Relaxed crystal structures

FePd15Sn4 (P4/mmm), relaxed in r2SCAN:
{"group": "P4/mmm", "cell": {"a": 3.984, "c": 19.79}, "sites": [["Fe", "1a", 0, 0, 0], ["Pd", "1c", 0.5, 0.5, 0], ["Pd", "2e", 0, 0.5, 0.5], ["Pd", "2h", 0.5, 0.5, 0.1957], ["Pd", "2h", 0.5, 0.5, 0.3984], ["Pd", "4i", 0, 0.5, 0.0934], ["Pd", "4i", 0, 0.5, 0.2968], ["Sn", "2g", 0, 0, 0.1947], ["Sn", "2g", 0, 0, 0.3984]]}

MnPd15Sn4 (P4/mmm), relaxed in r2SCAN:
{"group": "P4/mmm", "cell": {"a": 3.994, "c": 19.81}, "sites": [["Mn", "1a", 0, 0, 0], ["Pd", "1c", 0.5, 0.5, 0], ["Pd", "2e", 0, 0.5, 0.5], ["Pd", "2h", 0.5, 0.5, 0.1975], ["Pd", "2h", 0.5, 0.5, 0.3989], ["Pd", "4i", 0, 0.5, 0.0964], ["Pd", "4i", 0, 0.5, 0.2976], ["Sn", "2g", 0, 0, 0.1956], ["Sn", "2g", 0, 0, 0.3986]]}

FePd12Sn3 (P4/mmm), relaxed in r2SCAN:
{"group": "P4/mmm", "cell": {"a": 3.976, "c": 15.81}, "sites": [["Fe", "1a", 0, 0, 0], ["Pd", "1c", 0.5, 0.5, 0], ["Pd", "1d", 0.5, 0.5, 0.5], ["Pd", "2h", 0.5, 0.5, 0.2457], ["Pd", "4i", 0, 0.5, 0.1173], ["Pd", "4i", 0, 0.5, 0.3725], ["Sn", "1b", 0, 0, 0.5], ["Sn", "2g", 0, 0, 0.2443]]}
